Relaxed structures: Ba4NiSbO8

One point defect at a time was put into Ba4NiSbO8: O vacancy (next to 1 Sb); Ba interstitial. The perfect cell has 28 atoms. Its lattice was held, and the atoms relaxed.

A neutral O vacancy (next to 1 Sb) in Ba4NiSbO8 (Cmmm), 28-atom cell, spin-polarized, relaxed in r2SCAN (VASP):
27
Lattice="2.8834 -6.5487 0 5.7667 0 5.7546 -5.7667 0 5.7546" pbc="T T T"
Ni 2.885 -6.542 0.005
O 1.41 -6.54 1.491
O 1.435 -0.064 1.456
Sb -0.002 -6.509 2.877
Ba 2.877 -4.754 2.877
O 0.029 -4.495 2.877
Ba -0.074 -1.865 2.877
O -1.401 -6.524 4.272
O 1.41 -6.54 4.263
O 1.435 -0.064 4.299
O 4.322 -0.047 4.309
Ni 2.885 -6.542 5.75
Ba 0.001 -4.624 5.749
O 2.885 -4.536 5.72
O 5.767 -1.999 5.744
Ba -2.884 -1.887 5.684
Ba 5.768 -4.624 5.76
O -2.882 -4.536 5.79
O 0.001 -1.999 5.765
Ba 2.883 -1.887 5.825
O 4.366 -6.524 7.237
O -1.445 -0.047 7.2
Sb 0.003 -6.524 8.632
Ba 2.887 -4.687 8.632
O -0.024 -4.546 8.632
O 2.873 -2 8.632
Ba 0.072 -1.843 8.632

A neutral O vacancy (next to 1 Sb) in Ba4NiSbO8 (Cmmm), 28-atom cell, spin-polarized, relaxed in PBEsol (VASP):
27
Lattice="2.8668 -6.4799 0 5.7337 0 5.7161 -5.7337 0 5.7161" pbc="T T T"
O 1.388 -0.062 1.406
O 1.413 -6.47 1.468
Sb -0.001 -6.435 2.858
Ba 2.869 -4.714 2.858
O 0.034 -4.414 2.858
Ba -0.076 -1.837 2.858
Sb 2.871 -0.009 2.858
O 1.413 -6.47 4.248
O -1.401 -6.453 4.258
O 1.388 -0.062 4.31
O 4.334 -0.05 4.32
Ba -2.868 -1.868 5.643
Ni -2.867 -6.469 5.719
Ni 2.867 -6.469 5.713
Ba 0.002 -4.575 5.716
Ba 5.735 -4.575 5.716
O -2.867 -4.493 5.748
O 2.867 -4.493 5.684
O 0 -1.968 5.73
O 5.734 -1.968 5.702
Ba 2.866 -1.868 5.789
O -1.4 -0.05 7.113
O 4.332 -6.453 7.174
Ba 2.864 -4.65 8.574
O -0.025 -4.492 8.574
O 2.855 -2.006 8.574
Ba 0.075 -1.819 8.574

A neutral Ba interstitial in Ba4NiSbO8 (Cmmm), 28-atom cell, spin-polarized, relaxed in r2SCAN (VASP):
{"group": "C2", "cell": {"a": 11.533, "b": 11.509, "c": 7.155, "beta": 113.76}, "sites": [["Ba", "2b", 0, 0.352, 0.5], ["Ba", "4c", 0.0683, 0.7512, 0.2888], ["Ba", "4c", 0.1135, 0.24, 0.2521], ["Ba", "4c", 0.175, 0.0016, 0.703], ["Ba", "4c", 0.1949, 0.5277, 0.7396], ["Ni", "4c", 0.2472, 0.7526, 0.0303], ["O", "4c", 0.084, 0.0014, 0.3039], ["O", "4c", 0.0878, 0.4978, 0.3103], ["O", "4c", 0.1116, 0.3784, 0.9557], ["O", "4c", 0.1144, 0.1198, 0.9675], ["O", "4c", 0.1205, 0.6201, 0.002], ["O", "4c", 0.1237, 0.8806, 0.0014], ["O", "4c", 0.1648, 0.7527, 0.6967], ["O", "4c", 0.1873, 0.2384, 0.6578], ["Sb", "2a", 0, 0.4989, 0], ["Sb", "2a", 0, 0.9959, 0]]}

A neutral Ba interstitial in Ba4NiSbO8 (Cmmm), 28-atom cell, spin-polarized, relaxed in PBEsol (VASP):
{"group": "C2", "cell": {"a": 11.467, "b": 11.432, "c": 7.086, "beta": 113.87}, "sites": [["Ba", "2b", 0, 0.3506, 0.5], ["Ba", "4c", 0.0681, 0.7516, 0.2878], ["Ba", "4c", 0.1151, 0.2406, 0.2519], ["Ba", "4c", 0.1754, 0.0018, 0.7037], ["Ba", "4c", 0.1946, 0.5277, 0.7384], ["Ni", "4c", 0.2477, 0.7519, 0.0305], ["O", "4c", 0.0855, 0.002, 0.3079], ["O", "4c", 0.0899, 0.4975, 0.3146], ["O", "4c", 0.1113, 0.3767, 0.9498], ["O", "4c", 0.115, 0.1216, 0.9645], ["O", "4c", 0.1215, 0.6211, 0.0014], ["O", "4c", 0.1256, 0.8802, 0.001], ["O", "4c", 0.1629, 0.7532, 0.6941], ["O", "4c", 0.1884, 0.237, 0.6556], ["Sb", "2a", 0, 0.4985, 0], ["Sb", "2a", 0, 0.9964, 0]]}
